Relaxed structures from a DFT study of Si on Hf's site next to interstitial O in HfO2 (P21/c)

They can include metastable forms and reference structures, such as a clean host or a free molecule. Learned potentials proposed many of the starting structures, and made any amorphous part.

A periodic cell (Hf47O97Si, charge +1, net moment 1 μB), relaxed in r2SCAN:
145
Lattice="-4.2421 10.3633 -5.2226 4.2421 10.3633 5.2226 11.0983 -5.1817 -5.2226" pbc="T T T"
Hf 7.745 7.554 -8.916
O 6.175 6.452 -7.941
O 6.699 3.971 -7.745
O 6.677 9.102 -7.704
O 8.223 0.804 -7.024
O 3.387 6.874 -6.98
O 8.481 6.918 -7.014
Hf 5.16 2.723 -6.787
O 8.297 2.101 -6.66
Hf -0.023 7.974 -6.723
Hf 5.109 7.976 -6.707
Hf 2.221 5.351 -6.281
Hf 7.327 5.399 -6.32
Hf 2.208 10.571 -6.317
Hf 7.322 10.579 -6.296
O 3.933 4.265 -6.019
O 9.093 4.37 -6.046
O -1.221 9.467 -6.006
O 3.917 9.484 -6.008
O 9.047 9.519 -6.006
O 8.796 -1.057 -5.879
Si 7.235 -0.213 -5.888
O 5.902 1.065 -5.538
O 0.631 11.688 -5.366
O 10.875 11.708 -5.418
O 10.855 -3.847 -5.334
O 10.797 1.338 -5.346
O 0.639 6.505 -5.318
O 5.766 6.483 -5.326
O 10.864 6.531 -5.327
O 5.735 11.699 -5.338
O 6.226 3.741 -5.137
O 1.112 9.024 -5.097
O 6.24 9.021 -5.096
O 7.954 0.651 -4.46
O 2.954 6.026 -4.392
O 8.05 6.02 -4.391
O -2.179 11.232 -4.411
O 2.945 11.247 -4.426
O 8.042 11.238 -4.417
Hf 9.775 -0.255 -4.081
Hf 4.679 4.927 -4.148
Hf 9.776 4.981 -4.13
Hf -0.458 10.148 -4.135
Hf 4.664 10.152 -4.128
Hf 9.785 10.213 -4.072
Hf 9.756 15.338 -4.123
Hf 6.926 2.302 -3.778
Hf 11.956 12.81 -3.806
Hf 11.975 2.368 -3.697
Hf 1.784 7.543 -3.712
Hf 6.893 7.554 -3.687
Hf 12.008 7.554 -3.682
Hf 1.757 12.74 -3.71
Hf 6.877 12.747 -3.689
O 8.632 3.383 -3.491
O 3.468 3.468 -3.404
O -1.616 8.635 -3.368
O 3.49 8.637 -3.422
O 8.65 8.64 -3.398
O -1.648 13.833 -3.407
O 3.466 13.844 -3.408
O 8.564 13.871 -3.388
O 8.598 -1.746 -3.34
O 10.356 11.846 -2.96
O 5.315 1.273 -2.8
O 10.404 1.243 -2.728
O 5.308 6.435 -2.733
O 0.163 6.47 -2.706
O 10.424 6.484 -2.717
O 0.189 11.633 -2.732
O 5.307 11.623 -2.715
O 5.306 16.776 -2.698
O 5.777 -1.266 -2.467
O 0.659 3.937 -2.482
O 5.816 3.908 -2.524
O 10.888 3.94 -2.501
O 0.726 9.14 -2.498
O 5.807 9.105 -2.494
O 0.665 14.29 -2.475
O 5.79 14.272 -2.485
O 10.855 9.334 -2.195
O 7.634 1.684 -1.859
O 2.516 1.709 -1.811
O 12.715 1.73 -1.817
O 2.484 6.918 -1.793
O 7.618 6.896 -1.811
O 12.743 6.858 -1.821
O 7.653 12.042 -1.814
O 2.514 12.097 -1.822
O 2.507 17.243 -1.825
Hf -0.921 2.799 -1.512
Hf 4.235 2.814 -1.541
Hf 9.328 2.795 -1.53
Hf 4.225 7.991 -1.525
Hf 9.319 7.996 -1.496
Hf -0.758 8.079 -1.501
Hf -0.903 13.194 -1.494
Hf 4.224 13.18 -1.516
Hf 1.328 0.232 -1.097
Hf 1.32 5.404 -1.09
Hf 6.432 5.391 -1.11
Hf 11.537 5.394 -1.075
Hf 1.351 10.626 -1.095
Hf 6.44 10.58 -1.086
Hf 1.325 15.769 -1.095
O 3.027 4.302 -0.807
O 8.155 4.299 -0.83
O 13.256 4.304 -0.795
O 3.056 9.516 -0.81
O 3.023 14.654 -0.764
O 8.128 9.441 -0.745
O 4.86 6.51 -0.131
O 9.978 6.523 -0.09
O 4.88 11.7 -0.108
O 5.348 3.848 0.109
O 10.464 3.85 0.118
O 0.167 3.858 0.105
O 0.286 9.046 0.112
O 5.355 9.029 0.115
O 5.345 14.214 0.132
O 0.233 19.404 0.084
O 10.53 9.003 0.203
O 0.236 14.24 0.212
O 2.037 6.042 0.806
O 7.184 6.055 0.784
O 12.298 6.061 0.811
O 2.092 11.294 0.792
O 7.201 11.261 0.801
O 2.085 16.489 0.791
Hf 3.776 4.963 1.085
Hf 8.892 4.964 1.086
Hf 8.865 10.138 1.109
Hf 3.796 10.151 1.085
Hf 3.766 15.352 1.099
Hf 6.003 7.545 1.508
Hf 5.996 12.751 1.532
Hf 11.13 7.505 1.602
O 7.716 8.64 1.831
O 2.589 8.658 1.787
O 2.565 13.889 1.878
O 4.428 6.447 2.459
O 4.416 11.643 2.504
O 4.916 9.123 2.713
Hf 3.336 8 3.666

A periodic cell (Hf47O97Si), relaxed in r2SCAN:
145
Lattice="-4.2421 10.3633 -5.2226 4.2421 10.3633 5.2226 11.0983 -5.1817 -5.2226" pbc="T T T"
Hf 7.718 7.571 -8.959
O 5.967 6.803 -8.262
O 6.673 9.188 -7.722
O 6.943 3.399 -7.394
O 6.758 4.821 -7.438
O 8.612 1.551 -7.118
O 3.411 6.895 -7.044
O 8.369 6.865 -6.966
Hf 5.137 7.994 -6.782
Hf -0.027 7.991 -6.74
Hf 5.082 2.815 -6.644
Hf 7.319 0.201 -6.328
Hf 2.209 5.426 -6.31
Hf 2.209 10.575 -6.3
Hf 7.313 10.608 -6.312
Si 7.64 5.652 -6.067
O 9.001 -0.939 -5.987
O 3.874 4.297 -5.984
O 8.886 4.432 -6.018
O -1.208 9.474 -6.005
O 3.908 9.486 -5.998
O 9.006 9.474 -6.009
O 6.069 6.437 -5.534
O 10.889 -3.859 -5.425
O 10.858 1.349 -5.352
O 10.87 11.681 -5.37
O 5.74 1.276 -5.34
O 0.633 6.515 -5.335
O 10.847 6.514 -5.336
O 0.627 11.695 -5.325
O 5.763 11.709 -5.33
O 1.111 9.034 -5.096
O 6.213 9.021 -5.103
O 6.132 3.772 -4.991
O 8.091 0.948 -4.48
O 2.99 6.122 -4.455
O 8.129 6.093 -4.476
O 2.945 11.25 -4.412
O -2.168 11.26 -4.42
O 8.092 11.272 -4.42
Hf 9.76 -0.198 -4.134
Hf 4.669 4.935 -4.13
Hf 9.809 4.948 -4.097
Hf 9.78 10.134 -4.129
Hf -0.466 10.152 -4.127
Hf 4.657 10.158 -4.136
Hf 9.752 15.468 -4.13
Hf 12.023 12.655 -3.77
Hf 6.874 2.367 -3.69
Hf 11.986 2.374 -3.708
Hf 1.766 7.563 -3.697
Hf 6.882 7.581 -3.723
Hf 11.992 7.553 -3.704
Hf 1.76 12.738 -3.694
Hf 6.94 12.769 -3.681
O 8.489 -1.565 -3.352
O 3.465 3.498 -3.379
O 8.581 3.499 -3.391
O -1.645 8.639 -3.42
O 3.463 8.683 -3.389
O 8.585 8.657 -3.406
O -1.661 13.833 -3.357
O 3.48 13.832 -3.416
O 8.703 13.89 -3.333
O 5.322 6.467 -2.809
O 5.306 1.263 -2.72
O 10.412 1.299 -2.732
O 10.413 6.429 -2.726
O 0.199 6.455 -2.73
O 0.173 11.625 -2.714
O 5.343 11.641 -2.741
O 10.458 11.552 -2.741
O 5.309 16.82 -2.722
O 5.768 -1.25 -2.483
O 0.68 3.932 -2.501
O 10.922 3.923 -2.49
O 0.653 9.108 -2.481
O 5.801 9.109 -2.501
O 10.911 9.06 -2.494
O 0.663 14.265 -2.484
O 5.813 14.303 -2.499
O 5.781 3.936 -2.439
O 2.516 1.701 -1.821
O 7.634 1.71 -1.795
O 12.74 1.72 -1.814
O 2.53 6.877 -1.821
O 7.633 6.87 -1.849
O 12.745 6.879 -1.834
O 2.515 12.069 -1.811
O 7.641 12.069 -1.806
O 2.506 17.257 -1.817
Hf -0.892 2.811 -1.543
Hf 4.222 2.812 -1.5
Hf 9.339 2.808 -1.509
Hf -0.964 8.011 -1.539
Hf 4.223 7.996 -1.531
Hf 9.33 7.986 -1.512
Hf -0.911 13.17 -1.504
Hf 4.241 13.169 -1.536
Hf 1.339 0.215 -1.098
Hf 1.316 5.414 -1.093
Hf 6.451 5.401 -1.089
Hf 11.542 5.41 -1.095
Hf 1.323 10.586 -1.097
Hf 6.441 10.583 -1.096
Hf 1.34 15.742 -1.123
O 3.015 4.283 -0.77
O 8.162 4.307 -0.785
O 13.264 4.328 -0.781
O 3.022 9.468 -0.794
O 8.135 9.465 -0.792
O 3.061 14.658 -0.824
O 4.874 6.508 -0.144
O 9.959 6.516 -0.12
O 4.87 11.692 -0.133
O 0.234 3.856 0.107
O 5.348 3.851 0.142
O 10.496 3.858 0.127
O 0.172 9.032 0.102
O 5.349 9.032 0.119
O 10.458 9.026 0.118
O 0.24 14.203 0.104
O 5.37 14.211 0.112
O 0.221 19.405 0.205
O 2.106 16.38 0.744
O 2.069 6.064 0.801
O 7.189 6.064 0.804
O 12.262 6.099 0.77
O 2.06 11.224 0.795
O 7.196 11.257 0.789
Hf 3.769 4.952 1.099
Hf 8.912 4.971 1.095
Hf 3.781 10.143 1.088
Hf 8.897 10.148 1.094
Hf 3.812 15.321 1.081
Hf 5.998 7.55 1.517
Hf 11.112 7.594 1.54
Hf 6.01 12.736 1.516
O 2.595 8.658 1.822
O 7.699 8.659 1.82
O 2.607 13.83 1.794
O 4.434 6.431 2.478
O 4.448 11.62 2.458
O 4.908 9.096 2.753
Hf 3.338 8.012 3.728

A periodic cell (Hf47O97Si, charge -2), relaxed in r2SCAN:
145
Lattice="-4.2421 10.3633 -5.2226 4.2421 10.3633 5.2226 11.0983 -5.1817 -5.2226" pbc="T T T"
Hf 7.712 7.574 -8.882
O 6.192 6.402 -7.938
O 6.712 3.86 -7.726
O 6.65 9.085 -7.714
O 8.444 1.673 -7.098
O 9.413 4.78 -7.139
O 3.382 6.91 -7.007
O 8.365 7.082 -6.895
Hf 5.098 2.824 -6.745
Hf -0.052 8.02 -6.699
Hf 5.124 7.971 -6.726
Hf 7.273 10.657 -6.391
Hf 7.287 0.199 -6.331
Hf 7.612 5.229 -6.319
Hf 2.186 5.423 -6.274
Hf 2.103 10.545 -6.279
O 9.031 -0.859 -6.057
O 9.015 9.599 -6.092
O 3.88 4.317 -6.034
O 3.894 9.506 -6.033
O -1.187 9.557 -6.018
O 5.534 12.096 -5.583
O 5.784 1.361 -5.36
O 10.868 1.352 -5.363
O 10.831 11.706 -5.366
O 10.851 -3.834 -5.345
O 0.591 6.519 -5.306
O 10.83 6.499 -5.271
O 5.767 6.556 -5.299
O 0.587 11.702 -5.292
O 8.618 3.542 -5.207
O 6.149 3.885 -5.135
O 1.095 9.039 -5.081
O 6.207 9.12 -5.12
O 7.906 11.271 -4.472
O 8.071 0.867 -4.402
O 8.111 5.946 -4.382
O 2.928 6.07 -4.406
O -2.243 11.219 -4.365
O 2.928 11.252 -4.418
Hf 4.665 4.989 -4.152
Hf 9.695 10.166 -4.17
Hf 9.796 -0.219 -4.147
Hf 4.6 10.114 -4.134
Hf 4.698 15.329 -4.053
Hf 9.805 15.348 -4.126
Hf 9.864 4.854 -3.98
Hf -0.595 10.111 -3.967
Hf 7.168 2.56 -3.839
Hf 11.974 12.689 -3.762
Hf 11.985 2.387 -3.703
Hf 6.888 7.513 -3.739
Hf 11.965 7.536 -3.682
Hf 1.7 7.562 -3.675
O -1.505 8.311 -3.683
Hf 1.744 12.733 -3.675
Hf 6.862 12.843 -3.719
O 8.574 8.637 -3.455
O 8.601 -1.714 -3.409
O 3.504 3.474 -3.413
O 3.474 8.641 -3.416
O -1.626 13.79 -3.419
O 8.616 13.842 -3.415
O 3.454 13.851 -3.339
O 10.553 1.162 -2.826
O 8.872 3.365 -2.814
O 5.315 11.622 -2.807
O 10.35 11.594 -2.763
O 5.301 1.25 -2.712
O 0.182 6.412 -2.701
O 5.313 6.43 -2.707
O 10.377 6.45 -2.666
O 0.206 11.657 -2.68
O 5.309 16.809 -2.675
O 11.244 4.065 -2.609
O 5.783 -1.27 -2.476
O 0.674 3.917 -2.487
O 5.895 3.93 -2.527
O 0.723 9.071 -2.486
O 5.802 9.083 -2.507
O 10.881 9.096 -2.499
O 0.665 14.281 -2.488
O 5.771 14.284 -2.434
O 2.513 1.744 -1.797
O 7.525 1.736 -1.76
O 12.761 1.762 -1.813
O 7.651 6.83 -1.832
O 2.518 6.897 -1.805
O 12.716 6.921 -1.797
O 2.505 12.057 -1.789
O 7.606 12.11 -1.822
O 2.494 17.27 -1.781
Hf -0.902 2.8 -1.525
Hf 4.273 2.787 -1.545
Hf -1.022 8.029 -1.532
Hf 4.227 7.988 -1.52
Hf 9.34 7.979 -1.506
Hf -0.933 13.164 -1.49
Hf 4.2 13.163 -1.502
Si 8.753 2.697 -1.289
Hf 1.335 0.234 -1.089
Hf 1.324 5.41 -1.086
Hf 6.438 5.385 -1.07
Hf 11.555 5.372 -1.066
Hf 1.278 10.564 -1.08
Hf 6.46 10.587 -1.125
Hf 1.309 15.736 -1.099
O 3.07 4.308 -0.82
O 13.326 4.342 -0.81
O 3.046 9.5 -0.824
O 8.167 9.501 -0.822
O 3.038 14.668 -0.801
O 8.124 4.059 -0.596
O 4.901 6.5 -0.128
O 9.959 6.556 -0.074
O 4.893 11.682 -0.139
O 0.252 3.846 0.12
O 5.373 3.844 0.109
O 0.181 9.043 0.069
O 5.373 9.017 0.099
O 10.482 9.05 0.129
O 0.171 14.2 0.119
O 5.341 14.211 0.145
O 0.274 19.396 0.101
O 10.591 4.065 0.285
O 2.091 6.042 0.799
O 7.222 6.064 0.78
O 12.357 6.109 0.82
O 2.063 11.216 0.813
O 7.198 11.246 0.789
O 1.971 16.264 0.819
Hf 3.773 4.945 1.08
Hf 3.795 10.146 1.068
Hf 8.934 10.189 1.106
Hf 3.762 15.319 1.113
Hf 6.025 7.559 1.52
Hf 11.138 7.56 1.54
Hf 6.023 12.747 1.528
O 2.7 8.59 1.744
O 7.732 8.663 1.819
O 2.611 13.778 1.785
O 4.46 6.431 2.475
O 4.446 11.623 2.483
O 4.964 9.124 2.715
Hf 3.369 8.015 3.671
